Relaxed structures from a DFT study of dicobalt hexacarbonyl tert-butylacetylene adsorbed on W(110), with half a layer of O in threefold hollows (2×1)

They can include metastable forms and reference structures, such as a clean host or a free molecule. Learned potentials proposed many of the starting structures, and made any amorphous part.

A slab (C12Co2H10O18W96), relaxed in r2SCAN+rVV10 with the first 48 atoms held:
138
Lattice="13.7798 0 0 -3.9889 12.308 0 0 0 32" pbc="T T F"
W 4.714 0.513 5
W 11.604 0.513 5
W 0.363 1.538 5
W 7.253 1.538 5
W 2.901 2.564 5
W 9.791 2.564 5
W 5.439 3.59 5
W 12.329 3.59 5
W 1.088 4.615 5
W 7.978 4.615 5
W 3.626 5.641 5
W 10.516 5.641 5
W -0.725 6.667 5
W 6.165 6.667 5
W 1.813 7.692 5
W 8.703 7.692 5
W -2.538 8.718 5
W 4.351 8.718 5
W 0 9.744 5
W 6.89 9.744 5
W 2.538 10.77 5
W 9.428 10.77 5
W -1.813 11.795 5
W 5.077 11.795 5
W 0 0 7.235
W 6.89 0 7.235
W 2.538 1.026 7.235
W 9.428 1.026 7.235
W 5.077 2.051 7.235
W 11.967 2.051 7.235
W 0.725 3.077 7.235
W 7.615 3.077 7.235
W 3.264 4.103 7.235
W 10.154 4.103 7.235
W -1.088 5.128 7.235
W 5.802 5.128 7.235
W 1.45 6.154 7.235
W 8.34 6.154 7.235
W 3.989 7.18 7.235
W 10.879 7.18 7.235
W -0.363 8.205 7.235
W 6.527 8.205 7.235
W 2.176 9.231 7.235
W 9.066 9.231 7.235
W -2.176 10.257 7.235
W 4.714 10.257 7.235
W 0.363 11.282 7.235
W 7.253 11.282 7.235
W 11.595 0.524 9.447
W 9.771 2.577 9.439
W 7.957 4.624 9.445
W 6.149 6.679 9.444
W 4.712 0.509 9.496
W 0.357 1.548 9.495
W 7.229 1.554 9.524
W 2.895 2.569 9.458
W 5.429 3.606 9.489
W 12.323 3.597 9.493
W 1.074 4.615 9.46
W 3.614 5.648 9.502
W 10.502 5.638 9.471
W -0.746 6.668 9.467
W 1.79 7.689 9.48
W 8.687 7.694 9.485
W -2.551 8.717 9.476
W 4.331 8.721 9.477
W -0.007 9.739 9.505
W 6.868 9.759 9.497
W 2.536 10.774 9.488
W 9.42 10.773 9.452
W -1.828 11.802 9.485
W 5.059 11.818 9.502
W 11.852 2.115 11.648
W 10.029 4.149 11.63
W 1.348 6.224 11.648
W 8.239 6.193 11.641
W 13.663 0.025 11.651
W 2.509 1.014 11.699
W 9.469 1.03 11.683
W 4.927 2.059 11.737
W 7.641 3.04 11.694
W 0.76 3.077 11.714
W 3.163 4.131 11.669
W -1.068 5.107 11.704
W 5.847 5.09 11.69
W 4.043 7.139 11.706
W 10.874 7.144 11.726
W -0.442 8.226 11.705
W 6.432 8.225 11.668
W 2.223 9.224 11.745
W 9.013 9.238 11.656
W -2.331 10.271 11.717
W 4.683 10.266 11.725
W 0.284 11.215 11.703
W 7.301 11.291 11.696
W 2.787 12.285 11.84
O 0.854 1.358 12.841
O -0.914 3.394 12.847
O 4.173 5.414 12.838
O 9.201 7.525 12.828
O 7.921 1.411 12.901
O 6.056 3.472 12.868
O 11.072 5.426 12.856
O 2.449 7.431 12.867
O -2.101 8.617 12.853
O 7.411 9.548 12.862
O -1.362 11.676 12.862
O 5.761 11.728 12.858
C 5.331 0.359 13.331
C 0.659 9.5 13.282
C 3.334 10.35 13.413
O 4.669 1.356 13.752
O 0.14 8.483 13.797
O 4.381 9.907 13.921
Co 1.685 10.924 13.938
H 4.71 12.279 14.963
H 6.946 1.785 15.057
O -2.2 9.653 15.468
C -1.199 10.179 15.604
C 1.907 10.156 15.699
C 2.175 11.463 15.821
H 2.279 9.17 15.937
C 3.507 0.457 16.012
Co 0.27 11.13 16.01
C 4.569 12.116 16.03
O 2.951 1.447 16.114
C 6.802 1.583 16.117
H 4.835 11.083 16.256
H 5.777 1.843 16.383
C 7.119 0.127 16.456
H 9.238 0.471 16.569
H 7.474 2.235 16.68
C 0.172 10.767 17.719
C 3.008 12.237 17.978
H 6.018 0.246 18.34
H 3.169 11.195 18.261
H 7.754 0.541 18.472
O 0.09 10.486 18.823

A slab (C12Co2H10O18W96), relaxed in r2SCAN+rVV10 with the first 48 atoms held:
138
Lattice="13.7798 0 0 -3.9889 12.308 0 0 0 32" pbc="T T F"
W 4.714 0.513 5
W 11.604 0.513 5
W 0.363 1.538 5
W 7.253 1.538 5
W 2.901 2.564 5
W 9.791 2.564 5
W 5.439 3.59 5
W 12.329 3.59 5
W 1.088 4.615 5
W 7.978 4.615 5
W 3.626 5.641 5
W 10.516 5.641 5
W -0.725 6.667 5
W 6.165 6.667 5
W 1.813 7.692 5
W 8.703 7.692 5
W -2.538 8.718 5
W 4.351 8.718 5
W 0 9.744 5
W 6.89 9.744 5
W 2.538 10.77 5
W 9.428 10.77 5
W -1.813 11.795 5
W 5.077 11.795 5
W 0 0 7.235
W 6.89 0 7.235
W 2.538 1.026 7.235
W 9.428 1.026 7.235
W 5.077 2.051 7.235
W 11.967 2.051 7.235
W 0.725 3.077 7.235
W 7.615 3.077 7.235
W 3.264 4.103 7.235
W 10.154 4.103 7.235
W -1.088 5.128 7.235
W 5.802 5.128 7.235
W 1.45 6.154 7.235
W 8.34 6.154 7.235
W 3.989 7.18 7.235
W 10.879 7.18 7.235
W -0.363 8.205 7.235
W 6.527 8.205 7.235
W 2.176 9.231 7.235
W 9.066 9.231 7.235
W -2.176 10.257 7.235
W 4.714 10.257 7.235
W 0.363 11.282 7.235
W 7.253 11.282 7.235
W 4.696 0.531 9.449
W 11.584 0.498 9.449
W 9.765 2.553 9.441
W 4.336 8.729 9.447
W 2.519 10.786 9.444
W 0.353 1.538 9.496
W 7.232 1.544 9.495
W 2.89 2.578 9.476
W 5.412 3.607 9.512
W 12.308 3.573 9.467
W 1.078 4.618 9.495
W 7.968 4.616 9.456
W 10.512 5.638 9.506
W 3.602 5.662 9.518
W -0.724 6.665 9.491
W 6.154 6.667 9.45
W 1.796 7.711 9.517
W 8.7 7.689 9.501
W -2.547 8.713 9.469
W 6.881 9.743 9.492
W -0.003 9.772 9.476
W 9.412 10.765 9.455
W -1.823 11.806 9.494
W 5.061 11.797 9.488
W 11.822 2.065 11.617
W 6.43 8.247 11.645
W -2.289 10.324 11.645
W 4.602 10.306 11.636
W 6.774 0.033 11.654
W 13.657 0.025 11.663
W 2.581 0.997 11.707
W 9.443 0.998 11.701
W 4.979 2.082 11.67
W 0.725 3.012 11.687
W 7.636 3.048 11.707
W 10.027 4.118 11.653
W -1.105 5.042 11.722
W 5.859 5.117 11.699
W 8.244 6.21 11.664
W 4.035 7.17 11.69
W -0.45 8.262 11.671
W 2.205 9.216 11.685
W 9.112 9.211 11.724
W 0.396 11.255 11.694
W 7.285 11.256 11.708
W 3.149 4.121 11.776
W 10.922 7.195 11.76
W 1.316 6.155 11.878
O 0.914 1.309 12.842
O -0.917 3.304 12.835
O 7.435 9.544 12.846
O -1.268 11.589 12.846
O 5.622 11.591 12.842
O 7.788 1.332 12.852
O 5.981 3.383 12.858
O 10.957 5.357 12.854
O 4.324 5.541 12.871
O 9.241 7.511 12.887
O 2.498 7.632 12.89
O 0.607 9.608 12.883
C -0.415 6.49 13.204
O -1.374 7.474 13.374
C 1.899 4.856 13.764
O 2.639 3.881 13.894
Co 0.675 5.825 14.605
H 0.852 8.576 14.823
O 4.598 7.497 15.108
C -0.206 4.439 15.251
C 0.853 7.633 15.348
C 3.631 7.092 15.565
H -2.373 7.594 15.64
O -0.736 3.549 15.736
H 11.437 5.849 15.902
C 0.199 6.921 16.25
Co 2.133 6.594 16.403
C 11.5 6.817 16.4
C 2.333 4.912 16.921
H 10.657 6.902 17.089
H -1.038 9.15 17.077
O 2.464 3.821 17.24
C -0.971 6.973 17.189
C -0.953 8.37 17.835
H -0.875 4.9 17.863
C 2.403 7.417 17.927
C -0.879 5.906 18.28
H -0.038 8.536 18.405
H -1.799 8.46 18.521
H -1.737 5.991 18.949
H 0.029 6.034 18.873
O 2.605 7.925 18.933

A slab (O12W96), relaxed in r2SCAN+rVV10 with the first 48 atoms held:
108
Lattice="13.7798 0 0 -3.9889 12.308 0 0 0 25" pbc="T T F"
W 4.714 0.513 5
W 11.604 0.513 5
W 0.363 1.538 5
W 7.253 1.538 5
W 2.901 2.564 5
W 9.791 2.564 5
W 5.439 3.59 5
W 12.329 3.59 5
W 1.088 4.615 5
W 7.978 4.615 5
W 3.626 5.641 5
W 10.516 5.641 5
W -0.725 6.667 5
W 6.165 6.667 5
W 1.813 7.692 5
W 8.703 7.692 5
W -2.538 8.718 5
W 4.351 8.718 5
W 0 9.744 5
W 6.89 9.744 5
W 2.538 10.77 5
W 9.428 10.77 5
W -1.813 11.795 5
W 5.077 11.795 5
W 0 0 7.235
W 6.89 0 7.235
W 2.538 1.026 7.235
W 9.428 1.026 7.235
W 5.077 2.051 7.235
W 11.967 2.051 7.235
W 0.725 3.077 7.235
W 7.615 3.077 7.235
W 3.264 4.103 7.235
W 10.154 4.103 7.235
W -1.088 5.128 7.235
W 5.802 5.128 7.235
W 1.45 6.154 7.235
W 8.34 6.154 7.235
W 3.989 7.18 7.235
W 10.879 7.18 7.235
W -0.363 8.205 7.235
W 6.527 8.205 7.235
W 2.176 9.231 7.235
W 9.066 9.231 7.235
W -2.176 10.257 7.235
W 4.714 10.257 7.235
W 0.363 11.282 7.235
W 7.253 11.282 7.235
W 2.519 10.774 9.448
W 4.694 0.519 9.472
W 11.584 0.518 9.465
W 0.347 1.544 9.505
W 7.236 1.548 9.501
W 2.88 2.567 9.456
W 9.77 2.567 9.46
W 5.423 3.596 9.498
W 12.317 3.593 9.501
W 1.074 4.616 9.462
W 7.957 4.624 9.462
W 3.613 5.647 9.502
W 10.498 5.64 9.489
W -0.743 6.659 9.463
W 6.143 6.672 9.462
W 1.808 7.695 9.479
W 8.69 7.697 9.497
W -2.558 8.721 9.479
W 4.329 8.725 9.463
W -0.018 9.752 9.487
W 6.871 9.754 9.501
W 9.416 10.774 9.467
W -1.843 11.805 9.496
W 5.06 11.803 9.499
W 10.031 4.163 11.65
W -0.41 8.199 11.601
W 0.391 11.259 11.635
W 6.77 0.036 11.672
W 13.677 0.012 11.669
W 2.566 1.009 11.701
W 9.447 1.019 11.718
W 4.956 2.128 11.666
W 11.84 2.094 11.67
W 0.76 3.046 11.715
W 7.64 3.071 11.713
W 3.156 4.136 11.666
W -1.063 5.088 11.711
W 5.821 5.13 11.715
W 1.335 6.206 11.665
W 8.233 6.221 11.663
W 4.013 7.178 11.717
W 10.889 7.162 11.732
W 6.392 8.248 11.666
W 2.147 9.225 11.691
W 9.03 9.24 11.685
W -2.272 10.261 11.725
W 4.573 10.311 11.659
W 7.265 11.283 11.719
O 0.903 1.322 12.851
O 7.785 1.351 12.857
O -0.904 3.368 12.858
O 5.994 3.421 12.863
O 4.148 5.449 12.855
O 11.097 5.433 12.869
O 2.342 7.537 12.86
O 9.239 7.549 12.858
O -1.863 8.581 12.894
O 7.393 9.559 12.856
O -1.174 11.617 12.852
O 5.592 11.596 12.851

A slab (C12Co2H10O18W96), relaxed in rev-vdW-DF2 with the first 48 atoms held:
138
Lattice="13.8253 0 0 -4.0021 12.3486 0 0 0 32.1056" pbc="T T F"
W 4.73 0.515 5.017
W 11.642 0.515 5.017
W 0.364 1.543 5.017
W 7.277 1.543 5.017
W 2.911 2.573 5.017
W 9.823 2.573 5.017
W 5.457 3.602 5.017
W 12.37 3.602 5.017
W 1.092 4.63 5.017
W 8.004 4.63 5.017
W 3.638 5.66 5.017
W 10.551 5.66 5.017
W -0.727 6.689 5.017
W 6.185 6.689 5.017
W 1.819 7.717 5.017
W 8.732 7.717 5.017
W -2.546 8.747 5.017
W 4.365 8.747 5.017
W 0 9.776 5.017
W 6.913 9.776 5.017
W 2.546 10.806 5.017
W 9.459 10.806 5.017
W -1.819 11.834 5.017
W 5.094 11.834 5.017
W 0 0 7.259
W 6.913 0 7.259
W 2.546 1.029 7.259
W 9.459 1.029 7.259
W 5.094 2.058 7.259
W 12.007 2.058 7.259
W 0.727 3.087 7.259
W 7.64 3.087 7.259
W 3.275 4.117 7.259
W 10.188 4.117 7.259
W -1.092 5.145 7.259
W 5.821 5.145 7.259
W 1.455 6.174 7.259
W 8.367 6.174 7.259
W 4.002 7.204 7.259
W 10.915 7.204 7.259
W -0.364 8.232 7.259
W 6.548 8.232 7.259
W 2.183 9.262 7.259
W 9.096 9.262 7.259
W -2.183 10.291 7.259
W 4.73 10.291 7.259
W 0.364 11.319 7.259
W 7.277 11.319 7.259
W 4.727 0.51 9.527
W 11.63 0.526 9.476
W 0.358 1.553 9.525
W 2.904 2.578 9.487
W 9.801 2.587 9.467
W 5.446 3.617 9.518
W 12.363 3.609 9.523
W 1.076 4.631 9.489
W 7.981 4.641 9.474
W 3.624 5.667 9.532
W 10.536 5.657 9.5
W -0.751 6.69 9.496
W 6.166 6.702 9.473
W 1.794 7.715 9.511
W 8.715 7.718 9.515
W -2.559 8.748 9.507
W 4.341 8.75 9.506
W -0.007 9.771 9.534
W 6.888 9.791 9.528
W 2.543 10.81 9.518
W 9.449 10.81 9.482
W -1.834 11.839 9.515
W 5.072 11.855 9.532
W 7.251 1.559 9.553
W 13.697 0.026 11.689
W 2.509 1.014 11.731
W 9.49 1.036 11.716
W 11.882 2.126 11.683
W 0.753 3.087 11.745
W 7.659 3.053 11.726
W 3.166 4.146 11.705
W 10.056 4.17 11.667
W -1.077 5.126 11.739
W 5.857 5.109 11.721
W 1.346 6.247 11.684
W 8.256 6.219 11.679
W 4.047 7.165 11.741
W -0.446 8.254 11.74
W 6.442 8.252 11.702
W 9.033 9.27 11.691
W 0.283 11.254 11.743
W 7.314 11.333 11.729
W 4.934 2.069 11.776
W 10.9 7.173 11.759
W 2.228 9.261 11.788
W -2.35 10.306 11.755
W 4.695 10.303 11.761
W 2.797 12.33 11.875
O 0.855 1.364 12.885
O 7.942 1.423 12.947
O -0.918 3.409 12.892
O 6.075 3.491 12.911
O 4.185 5.436 12.882
O 11.107 5.449 12.9
O 2.45 7.458 12.914
O 9.228 7.553 12.874
O -2.107 8.648 12.897
O 7.435 9.585 12.904
O -1.365 11.714 12.907
O 5.773 11.774 12.904
C 0.659 9.534 13.323
C 5.347 0.362 13.372
C 3.347 10.357 13.462
O 4.69 1.367 13.802
O 0.138 8.511 13.843
O 4.403 9.923 13.975
Co 1.693 10.962 13.994
H 4.729 12.347 15.006
H 6.952 1.806 15.136
O -2.212 9.671 15.572
C -1.205 10.208 15.694
C 1.922 10.195 15.765
C 2.193 11.507 15.886
H 2.297 9.202 16.009
C 3.516 0.466 16.096
Co 0.274 11.169 16.088
C 4.595 12.169 16.079
O 2.952 1.459 16.208
C 6.83 1.592 16.205
H 4.872 11.127 16.291
C 7.157 0.129 16.525
H 5.804 1.853 16.499
H 9.286 0.484 16.624
H 7.52 2.246 16.761
C 0.179 10.793 17.805
C 3.056 12.262 18.052
H 3.237 11.212 18.324
H 6.073 0.216 18.435
H 7.82 0.535 18.545
O 0.093 10.499 18.915

A slab (C12Co2H10O18W96), relaxed in vdW-DF2 with the first 48 atoms held:
138
Lattice="14.1464 0 0 -4.095 12.6354 0 0 0 32.8512" pbc="T T F"
W 4.839 0.527 5.133
W 11.913 0.527 5.133
W 0.373 1.579 5.133
W 7.446 1.579 5.133
W 2.978 2.632 5.133
W 10.051 2.632 5.133
W 5.584 3.686 5.133
W 12.657 3.686 5.133
W 1.117 4.738 5.133
W 8.19 4.738 5.133
W 3.722 5.791 5.133
W 10.796 5.791 5.133
W -0.744 6.844 5.133
W 6.329 6.844 5.133
W 1.861 7.897 5.133
W 8.934 7.897 5.133
W -2.606 8.95 5.133
W 4.467 8.95 5.133
W 0 10.003 5.133
W 7.073 10.003 5.133
W 2.605 11.056 5.133
W 9.679 11.056 5.133
W -1.861 12.109 5.133
W 5.212 12.109 5.133
W 0 0 7.427
W 7.073 0 7.427
W 2.606 1.053 7.427
W 9.679 1.053 7.427
W 5.212 2.106 7.427
W 12.285 2.106 7.427
W 0.744 3.159 7.427
W 7.818 3.159 7.427
W 3.351 4.212 7.427
W 10.424 4.212 7.427
W -1.117 5.264 7.427
W 5.956 5.264 7.427
W 1.489 6.318 7.427
W 8.562 6.318 7.427
W 4.095 7.371 7.427
W 11.168 7.371 7.427
W -0.373 8.423 7.427
W 6.701 8.423 7.427
W 2.234 9.476 7.427
W 9.307 9.476 7.427
W -2.234 10.53 7.427
W 4.839 10.53 7.427
W 0.373 11.582 7.427
W 7.446 11.582 7.427
W 4.835 0.524 9.749
W 11.901 0.539 9.7
W 0.367 1.589 9.75
W 2.972 2.636 9.707
W 10.031 2.645 9.688
W 5.572 3.7 9.749
W 12.652 3.693 9.748
W 1.103 4.737 9.711
W 8.168 4.751 9.694
W 10.784 5.79 9.726
W -0.766 6.844 9.717
W 6.309 6.858 9.692
W 1.838 7.894 9.738
W 8.921 7.9 9.736
W -2.617 8.953 9.733
W 4.442 8.955 9.727
W 2.599 11.059 9.732
W 9.666 11.062 9.702
W -1.873 12.114 9.741
W 7.425 1.598 9.776
W 3.712 5.8 9.757
W -0.004 9.998 9.767
W 7.048 10.021 9.752
W 5.188 12.127 9.764
W 10.285 4.266 11.936
W 8.446 6.371 11.947
W 14.007 0.015 11.964
W 2.588 1.023 12.001
W 9.729 1.059 11.998
W 12.144 2.174 11.963
W 7.864 3.134 12
W 0.793 3.151 12.022
W 3.24 4.222 11.985
W -1.081 5.243 12.017
W 6.019 5.24 11.998
W 1.367 6.391 11.955
W 4.158 7.322 12.018
W 11.183 7.341 12.043
W -0.445 8.439 12.004
W 6.575 8.44 11.973
W 9.248 9.488 11.961
W 4.776 10.541 12.028
W -2.431 10.553 12.027
W 0.315 11.486 12.021
W 7.489 11.594 12.007
W 5.03 2.118 12.051
W 2.321 9.487 12.081
W 2.837 12.629 12.113
O 0.884 1.377 13.161
O 8.139 1.462 13.219
O -0.93 3.476 13.171
O 6.237 3.587 13.184
O 4.284 5.547 13.161
O 11.374 5.57 13.179
O 2.508 7.604 13.193
O 9.456 7.725 13.152
O -2.131 8.858 13.184
O 7.603 9.796 13.183
O -1.364 11.977 13.191
O 5.882 12.011 13.183
C 0.676 9.798 13.683
C 5.61 0.379 13.768
C 3.437 10.421 13.905
O 4.972 1.379 14.183
O 0.173 8.763 14.179
O 4.484 10.062 14.433
Co 1.777 11.202 14.395
H 8.859 0.027 15.372
H 7.082 1.843 15.677
O -2.158 9.815 16.009
C -1.195 10.419 16.162
C 1.958 10.484 16.261
C 3.566 0.533 16.427
O 2.99 1.526 16.424
C 2.265 11.775 16.363
C 4.699 12.456 16.438
H 2.308 9.493 16.513
H 4.999 11.421 16.608
Co 0.276 11.489 16.563
C 7.013 1.588 16.734
C 7.366 0.102 16.985
H 9.501 0.476 16.954
H 6.005 1.825 17.081
H 7.716 2.222 17.281
C 0.147 11.259 18.357
C 3.27 12.466 18.523
H 3.47 11.415 18.742
H 6.413 0.109 18.977
H 8.148 0.434 18.987
O 0.042 11.072 19.488
